Relaxed structures: amorphous Si22In17Te61

A learned potential made each cell by melting and quenching, and DFT then relaxed it at 0 K.

A cell of the glass, with its volume free (In18Si23Te64), relaxed in r2SCAN+rVV10:
105
Lattice="15.4826 0 0 0 15.4826 0 0 0 15.4826" pbc="T T T"
Te 11.464 5.748 0.041
Te 9.45 8.513 0.095
Si 9.701 11.015 0.096
In 0.547 15.244 0.444
In 4.987 0.795 0.578
Te 15.068 7.936 0.935
Si 7.267 9.329 0.958
Si 11.71 11.849 0.954
Te 6.134 3.236 1.483
Si 3.949 7.824 1.611
Te 3.049 5.472 1.744
Te 4.668 13.603 1.683
Te 2.294 1.507 1.794
Te 7.951 11.598 1.846
Te 10.456 2.37 1.915
Te 6.338 7.369 2.193
Te 0.352 12.929 2.238
Si 11.221 4.816 2.358
Si 0.911 6.477 2.491
Te 11.041 13.702 2.494
Si 7.98 2.396 2.911
Si 13.491 8.009 2.901
Te 12.077 10.163 2.872
Te 15.102 4.471 3.223
Te 3.037 9.611 3.159
In 2.385 14.582 3.347
Te 9.341 5.973 3.635
Si 12.947 5.742 3.654
Te 7.442 0.11 3.771
In 13.539 13.791 3.774
Te 13.951 1.097 3.908
Si 1.544 7.893 4.223
Si 8.395 3.866 4.679
Te 14.825 8.885 4.949
Te 9.599 9.82 5.472
Te 5.585 12.515 5.719
Te 10.117 2.502 5.915
Te 6.332 4.526 5.96
Te 13.049 12.206 6.031
Si 8.508 0.533 6.052
Te 12.447 5.736 6.12
Te 2.874 15.029 6.051
Te 2.534 6.665 6.153
Si 14.648 1.247 6.286
In 8.239 12.122 6.473
In 15.22 6.068 6.576
Te 10.092 14.19 6.617
Te 5.615 8.111 6.799
Te 0.719 3.203 6.898
Si 0.564 15.074 7.084
Te 8.373 8.052 7.168
Te 1.453 11.472 7.242
Si 14.904 13.021 7.43
Te 6.615 0.89 7.684
In 5.072 10.727 7.841
Te 12.852 0.852 8.007
Si 7.01 3.329 8.135
Te 14.9 8.165 8.788
Te 9.26 4.093 9.011
In 14.526 2.815 9.141
Te 11.054 10.023 9.32
Si 1.151 10.093 9.31
Te 7.433 11.614 9.266
Si 8.627 9.411 9.372
Si 0.765 15.081 9.505
Te 12.992 5.023 9.715
In 4.557 6.962 9.747
Si 14.681 13.297 9.775
Te 5.199 3.603 9.861
Te 3.235 14.586 9.855
Te 1.731 5.091 10.166
Te 3.506 9.954 10.16
Si 15.041 6.26 10.468
Te 12.511 13.857 10.937
Te 8.764 0.421 11.001
Te 7.292 8.13 11.074
Te 15.223 11.211 11.072
Te 0.418 1.477 11.247
In 8.787 5.682 11.288
In 6.791 2.238 11.765
In 11.057 9.631 12.08
Te 11.16 6.824 12.185
Si 3.564 14.87 12.331
In 13.435 0.552 12.454
Te 11.65 2.835 12.467
Te 5.355 13.1 12.582
Te 14.851 6.983 12.887
In 1.711 5.316 13.048
In 8.04 14.216 13.028
Te 8.994 11.518 13.169
Te 4.331 1.602 13.315
Te 4.232 6.488 13.34
Te 7.649 4.295 13.55
Te 1.553 13.93 13.568
In 13.493 4.504 13.987
Te 12.925 9.818 14.119
Te 1.967 10.091 14.254
Te 5.797 9.892 14.447
In 9.644 2.448 14.53
Te 0.468 3.281 14.491
Te 13.267 12.558 14.63
Si 3.777 8.454 14.84
In 3.739 12.187 14.853
Te 13.395 0.337 15.272
Te 8.168 0.081 15.414

A cell of the glass, with its volume free (In16Si22Te60), relaxed in r2SCAN+rVV10:
98
Lattice="15.1189 0 0 0 15.1189 0 0 0 15.1189" pbc="T T T"
Te 12.251 9.735 0.251
Te 4.817 12.409 0.496
Si 2.246 2.752 0.71
Si 2.872 13.95 0.741
Te 14.862 6.732 0.82
Te 11.936 14.281 1.015
Te 10.497 5.874 1.239
Si 10.713 3.426 1.283
Te 0.712 12.906 1.601
Si 3.022 0.916 1.911
Te 3.703 8.397 2.174
Te 8.909 2.034 2.342
Te 6.683 5.292 2.324
Te 2.447 4.596 2.406
Te 5.338 1.6 2.457
In 13.107 5.818 2.805
Te 12.697 2.957 2.922
In 1.034 8.036 2.938
In 4.521 11.008 2.888
In 10.063 13.634 3.099
Si 4.781 3.975 3.255
Te 7.165 9.837 3.319
Te 14.545 10.228 3.579
Te 7.368 13.962 3.824
In 5.803 7.386 3.918
Te 1.456 0.947 3.979
Si 1.321 13.517 3.993
Te 11.477 7.724 4.241
Te 10.822 11.155 4.3
In 10.403 2.553 4.644
Te 3.605 12.872 4.776
Te 0.006 6.474 5.113
Si 13.69 8.581 5.284
Si 8.57 10.632 5.328
Te 11.243 15.094 5.421
Si 4.772 4.186 5.644
Te 14.535 13.039 5.66
Si 7.887 12.785 5.985
Te 5.915 2.044 6.416
In 3.201 1.395 6.476
Te 2.409 4.081 6.543
Te 5.75 6.353 6.482
Te 3.061 9.848 6.453
In 10.219 6.943 6.644
Te 9.234 4.155 6.69
Te 14.033 2.91 6.763
Si 9.75 13.783 7.056
Te 8.43 9.034 7.259
In 14.717 0.22 7.423
In 0.764 11.044 7.402
Te 5.941 12.709 7.624
Te 13.612 9.336 7.652
Te 11.404 12.007 7.786
Te 2.177 7.815 8.263
Te 2.203 14.825 8.411
Te 8.915 0.297 8.757
Si 10.795 4.082 8.778
Te 11.896 6.349 8.78
Si 12.729 2.742 8.92
Te 12.673 0.269 9.385
Si 6.793 14.261 9.475
In 2.101 5.126 9.661
Te 1.531 11.547 10.116
Te 5.44 1.149 10.171
Te 0.891 2.255 10.213
Te 5.078 4.862 10.247
In 7.952 6.699 10.341
Si 2.434 9.219 10.363
Te 8.952 3.482 10.479
In 11.375 12.291 10.557
Te 13.855 4.006 10.869
Te 4.81 9.09 11.288
Te 6.873 12.472 11.279
Te 10.305 9.96 11.64
Te 13.901 8.356 11.716
Si 4.6 6.616 11.92
Si 1.271 8.408 12.221
Te 10.289 14.407 12.219
Te 10.477 6.577 12.456
Te 13.703 12.558 12.557
Si 9.629 4.311 12.785
In 4.999 0.611 12.881
In 1.427 1.653 12.856
Te 2.265 6.212 12.966
Si 8.087 13.497 13.23
Te 2.565 14.151 13.297
Te 6.577 6.755 13.544
Si 13.969 10.122 13.519
Te 3.786 3.09 13.777
Te 7.375 4.121 13.932
In 12.857 5.392 13.949
Si 10.582 10.952 13.917
Te 11.111 2.558 14.027
Si 11.606 13.052 13.979
Te 1.275 10.049 14.19
Te 7.224 0.335 14.515
Te 15.003 2.466 15.018
Te 8.39 11.617 14.966

A cell of the glass, with its volume free (In18Si22Te62), relaxed in r2SCAN+rVV10:
102
Lattice="15.3937 0 0 0 15.3937 0 0 0 15.3937" pbc="T T T"
In 14.046 11.462 0.118
Te 1.395 11.825 0.158
Te 6.453 8.477 0.382
Te 0.608 15.345 0.436
Te 4.535 13.613 0.568
Te 10.291 9.702 0.766
Te 12.122 5.984 0.874
Si 1.373 2.263 1.089
Si 6.279 6.1 1.105
Te 9.277 14.863 1.114
In 11.999 0.309 1.373
Si 12.792 3.667 1.606
Si 2.636 14.756 1.853
Te 3.32 1.681 2.605
Te 15.232 3.788 2.63
Te 4.371 5.344 2.617
Te 8.188 5.477 2.651
Te 7.447 11.437 2.66
Si 11.636 9.479 2.846
Si 5.426 12.887 2.804
Te 3.057 9.572 2.943
Te 13.321 11.386 2.936
Si 12.653 7.304 2.986
Te 11.103 2.662 3.088
Te 15.113 7.345 3.151
In 8.358 13.943 3.596
Te 13.741 14.925 3.56
In 0.27 9.956 3.814
Te 1.749 13.354 3.844
Si 3.756 11.832 4.012
Te 5.778 14.926 4.229
Si 6.261 5.725 4.313
In 14.453 2.034 4.689
Te 6.242 8.206 4.949
Te 10.165 9.862 4.88
Te 11.664 6.032 4.968
Si 3.734 8.305 5.12
Te 2.663 6.068 5.517
In 12.052 15.286 5.831
Te 9.446 14.384 6.149
Si 11.095 8.042 6.347
Te 5.138 2.286 6.365
Si 6.439 4.42 6.367
Te 4.674 11.617 6.36
Te 1.221 1.793 6.546
Te 0.579 10.601 6.485
Te 12.501 2.613 6.709
Si 2.943 9.795 6.735
Te 8.805 3.671 6.869
In 7.606 1.105 7.205
Te 13.408 13.308 7.333
Te 14.859 6.213 7.634
Te 9.236 7.226 7.846
Si 1.968 6.502 7.965
In 0.231 14.948 7.952
Te 5.524 6.1 8.106
In 14.829 3.4 8.23
Te 12.475 9.282 8.223
Te 2.383 13.38 8.76
Te 6.646 14.373 8.938
Te 2.852 8.685 8.988
Te 8.385 10.811 9.142
Te 3.019 4.632 9.364
Si 10.147 9.055 9.351
In 3.934 0.822 9.625
Te 10.337 0.62 9.912
In 12.416 14.124 9.907
In 13.19 7.103 10.227
Te 12.016 4.551 10.443
In 6.922 5.363 10.447
Te 6.713 2.548 10.517
Si 8.536 14.407 10.648
Te 14.778 0.171 10.7
Te 0.705 3.461 10.707
Si 1.354 13.846 11.03
In 9.584 5.803 11.056
Si 9.287 12.186 11.082
Te 11.757 11.808 11.259
Te 0.348 7.296 11.523
Te -0.001 11.806 11.625
Te 10.762 8.341 11.698
In 3.482 2.455 12.458
Te 3.913 10.613 12.462
Te 3.188 14.643 12.469
Te 4.925 5.804 12.587
Si 7.463 1.934 12.807
Te 7.589 14.832 12.972
Te 8.282 11.333 13.236
In 14.54 4.838 13.269
Si 1.552 10.742 13.278
Te 9.724 2.671 13.591
Si 0.47 8.697 13.627
Te 8.942 5.289 14.046
In 4.28 8.324 14.014
Te 13.496 8.999 14.378
Si 6.394 4.904 14.476
Te 12.556 13.651 14.592
Te 1.929 3.878 14.724
Te 5.912 2.447 14.775
Te 13.139 2.24 14.971
In 10.071 12.395 15.196
Te 1.92 7.535 15.294

A cell of the glass, with its volume free (In16Si22Te60), relaxed in r2SCAN+rVV10:
98
Lattice="15.1979 0 0 0 15.1979 0 0 0 15.1979" pbc="T T T"
Te 3.857 10.994 0.437
In 12.245 2.587 0.481
In 3.513 5.438 0.492
In 1.434 1.545 0.604
Te 4.146 2.657 0.563
Te 9.8 0.976 0.734
Si 12.353 6.288 0.663
Te 5.388 7.641 0.845
Si 11.246 14.05 1.078
Te 7.746 4.031 1.353
Te 14.644 5.464 1.428
Si 1.689 10.325 1.618
Si 9.827 12.24 1.598
Si 7.334 6.481 1.934
Te 15.075 12.016 1.853
Te 6.087 14.289 1.901
Si 9.305 7.794 1.997
Te 11.034 6.172 2.831
Si 7.894 12.781 2.79
Te 13.421 3.498 2.907
Te 12.66 14.759 3.059
Te 2.656 5.659 3.176
In 3.555 2.985 3.31
Te 6.968 10.496 3.422
Te 11.111 11.051 3.405
Te 1.265 1.239 3.494
In 10.201 0.91 3.601
In 1.481 13.584 3.598
Si 9.227 9.39 3.709
Si 7.637 3.925 3.888
Te 13.843 8.618 3.913
Te 2.52 9.561 3.968
Te 3.821 12.006 4.066
Te 6.645 6.194 4.364
In 6.09 15.003 4.623
Te 8.754 13.978 4.934
Te 5.784 2.631 5.084
Te 9.759 3.237 5.078
In 13.713 6.598 5.749
In 0.025 10.192 5.713
Te 0.641 4.849 5.769
Te 9.481 8.164 5.865
Te 0.172 12.957 6.101
Te 13.602 1.356 6.304
Te 4.011 15.034 6.458
In 2.943 12.527 6.991
Te 6.814 12.187 7.251
Si 14.83 3.239 7.391
In 8.756 10.215 7.686
Te 11.149 11.719 7.731
Te 11.959 6.068 7.795
Te 3.388 10.033 8.178
Te 9.458 0.273 8.34
Te 14.856 9.299 8.351
Te 8.39 5.186 8.544
In 12.2 0.588 8.599
Te 1.662 2.374 8.594
Te 3.755 6.042 8.576
Si 13.559 4.474 8.915
Si 5.62 10.849 9.001
In 5.883 4.437 9.364
Te 5.625 1.595 9.47
In 9.426 2.798 9.545
Te 1.855 13.939 9.502
In 0.113 11.706 9.624
Te 7.187 9.016 9.733
Si 2.151 4.559 9.79
Si 11.303 12.197 10.142
Te 15.191 5.781 10.343
Te 13.323 13.735 10.337
Te 12.286 2.869 10.412
Te 5.46 12.484 10.96
Si 3.133 13.118 11.502
Te 9.419 13.199 11.481
Te 11.97 10.264 11.639
Si 6.425 2.028 11.792
Si 2.961 3.971 11.955
Te 2.062 1.567 12.096
Te 4.124 8.521 12.069
Te 8.812 2.495 12.306
Te 5.451 4.361 12.392
Te 1.29 11.525 12.458
Si 3.495 14.895 13.074
Si 10.776 11.888 13.199
Te 8.827 7.222 13.305
Te 5.964 0.169 13.4
Te 1.71 5.459 13.539
In 6.513 8.756 13.535
Si 2.73 9.756 13.727
Te 14.433 1.798 14.14
Te 11.448 4.801 14.087
Te 7.095 11.433 14.133
Te 12.583 13.368 14.266
Si 9.413 10.95 14.879
Te 12.42 8.661 15.007
Si 9.889 8.656 15.091
Te 2.323 14.175 15.137
Te 1.012 8.5 15.18

A cell of the glass, with its volume free (In18Si22Te62), relaxed in r2SCAN+rVV10:
102
Lattice="15.2691 0 0 0 15.2691 0 0 0 15.2691" pbc="T T T"
Te 8.688 5.473 0.097
Te 4.701 5.897 0.081
Si 14.728 6.627 0.062
Te 3.192 10.807 0.052
Si 14.867 2.832 0.236
Te 13.844 10.632 0.69
Te 1.98 3.194 0.93
Te 13.292 4.731 0.892
Te 0.281 14.367 1.16
Te 11.516 0.876 1.531
Te 6.403 13.703 1.457
Si 14.06 1.098 1.574
Te 1.02 7.841 1.598
In 4.835 0.762 1.982
Te 6.295 3.114 2.154
In 4.82 11.351 2.222
Te 7.33 10.034 2.647
Te 10.53 12.548 2.917
Te 11.923 7.664 2.983
In 4.924 5.377 3.194
Si 1.617 2.465 3.34
In 12.318 10.379 3.478
Te 3.896 8.164 3.57
In 7.814 12.974 3.838
Te 14.45 1.996 3.923
Te 2.978 0.481 4.014
Te 14.509 12.259 3.984
Te 2.099 4.821 4.194
Si 6.214 8.686 4.432
Te 10.617 3.862 4.528
Te 3.352 12.012 4.483
Te 8.289 0.459 4.582
Te 7.331 6.454 4.567
In 9.508 8.733 5.028
In 12.134 6.103 5.31
In 11.974 13.176 5.253
Te 0.363 8.661 5.572
In 2.985 9.687 6.074
Si 14.626 10.866 6.11
Si 6.846 12.387 6.205
Te 12.112 10.61 6.553
Te 0.684 14.371 6.553
Te 11.745 0.282 6.684
Si 9.715 4.372 6.813
Te 6.339 9.929 6.751
Si 9.143 15.196 6.848
Te 14.14 4.867 6.894
Te 5.359 14.306 6.944
Te 7.298 3.615 7.037
In 2.018 4.976 7.076
Te 3.486 2.508 7.297
Te 10.289 6.79 7.407
Te 3.917 7.098 7.353
Te 8.932 12.763 7.632
Si 0.349 12.25 7.797
Si 8.475 1.73 8.301
In 1.393 0.928 8.56
Te 10.685 2.946 8.708
Te 2.438 11.089 8.716
Te 14.304 8.7 8.806
Si 14.259 6.185 9.068
In 4.243 13.312 9.276
In 12.843 14.864 9.33
Te 14.328 1.914 9.676
Te 14.044 12.357 9.72
In 4.821 2.378 9.789
Te 1.131 5.09 9.877
In 3.46 6.916 10.11
Te 6.762 7.736 10.101
Te 7.187 1.032 10.329
Te 10.321 14.653 10.623
Te 3.089 0.25 10.718
Te 10.7 10.054 10.697
Si 12.736 8.544 10.778
Te 12.492 6.039 10.901
Te 8.629 4.592 11.338
Te 5.941 12.462 11.473
Te 4.442 4.644 11.653
Si 6.655 5.978 11.903
In 5.768 9.659 11.898
Te 3.006 9.001 11.954
Te 14.349 9.487 12.583
Te 1.262 13.101 12.679
Si 10.8 14.222 13.041
Te 11.469 2.895 13.097
Te 15.223 1.803 13.194
Si 10.817 10.534 13.184
Te 13.261 13.735 13.233
Te 0.72 5.89 13.333
Si 9.111 3.674 13.611
In 3.952 12.854 13.571
Si 12.925 11.34 13.71
Te 9.289 12.376 13.984
Si 6.804 6.702 14.189
Si 1.276 15.111 14.217
Te 7.157 9.185 14.269
Si 10.633 0.892 14.386
Te 10.788 8.298 14.386
Te 3.81 0.34 14.47
Te 8.175 1.475 14.527
In 2.683 7.693 14.537
Si 13.303 8.447 14.753

A cell of the glass, with its volume free (In16Si22Te60), relaxed in r2SCAN+rVV10:
98
Lattice="15.0585 0 0 0 15.0585 0 0 0 15.0585" pbc="T T T"
Te 0.296 0.908 0.294
Te 9.697 6.63 0.275
In 13.161 2.692 0.445
In 3.639 1.391 0.731
Te 14.235 5.323 0.725
Si 6.387 4.327 0.946
Si 4.766 10.089 1.021
Te 13.825 9.163 1.091
Te 1.569 12.554 1.107
Te 1.797 4.55 1.331
Te 12.224 12.968 1.315
Te 3.106 8.202 1.371
Te 9.064 10.512 1.427
Si 8.241 5.394 1.906
Te 8.993 14.425 1.956
Si 7.963 1.604 2.283
In 1.152 9.995 2.399
Si 15.016 0.868 2.774
In 11.601 10.004 2.779
Te 4.663 14.417 2.775
Te 4.91 3.749 2.935
Te 7.284 7.354 3.187
Te 12.823 2.066 3.269
Te 9.292 3.543 3.291
Te 5.407 10.843 3.301
Si 5.931 1.36 3.417
Te 11.54 7.136 3.47
Te 14.866 13.708 4.049
Te 1.852 2.011 4.054
In 3.89 8.729 4.512
In 9.316 13.365 4.549
Te 0.347 6.181 4.954
Te 1.354 9.852 5.133
Te 11.131 11.283 5.214
In 14.145 3.684 5.379
Si 0.992 0.238 5.651
Te 3.955 5.852 5.66
Te 10.257 0.675 5.927
Te 5.952 1.796 5.937
In 6.82 6.608 5.875
Si 11.448 6.914 5.902
Te 6.857 12.683 5.867
Te 11.505 4.452 6.43
In 12.769 13.921 6.519
Te 2.521 13.673 6.82
Te 9.393 8.046 6.967
Te 14.534 1.494 7.198
Te 5.593 8.963 7.229
Si 6.821 14.791 7.154
Si 0.025 6.789 7.373
Te 7.937 4.453 7.552
Te 12.952 8.206 7.588
Si 3.898 7.188 7.819
Si 9.022 14.909 7.958
Te 2.96 2.619 8.24
Te 1.74 8.362 8.432
Te 9.514 12.441 8.473
Si 3.244 0.149 8.666
Si 9.292 6.285 8.841
Te 14.693 4.898 8.984
Te 13.506 11.614 8.956
In 5.641 3.571 9.078
Si 5.482 14.688 9.058
In 11.942 5.873 9.267
Te 12.203 0.383 9.639
Si 11.576 13.015 9.802
Te 5.499 12.331 9.921
Te 4.334 5.904 9.963
Te 9.515 1.145 10.083
Te 6.337 1.342 10.707
In 1.978 3.872 10.833
Te 8.118 7.252 10.836
In 0.024 12.655 10.96
Te 2.159 14.647 10.99
Te 8.021 4.639 11.661
Te 14.608 2.617 11.787
Si 3.932 12.918 11.803
Te 12.104 6.591 12.105
Si 11.443 12.683 12.107
Te 4.76 9.134 12.3
Te 0.747 10.265 12.317
Te 1.77 6.482 12.669
Si 3.106 10.957 12.784
Te 3.657 2.75 12.903
In 14.362 5.128 12.89
Te 13.535 13.956 12.917
Te 11.595 10.364 13.093
Te 9.351 13.442 13.281
In 10.266 4.733 13.379
Te 11 2.128 13.923
Te 4.944 13.729 14.007
Si 3.032 4.841 14.133
Te 6.658 9.698 14.392
Te 5.259 6.018 14.55
In 14.185 11.643 14.687
Si 3.589 11.757 14.916
Si 10.481 11.843 14.918
Te 7.049 2.1 15.003
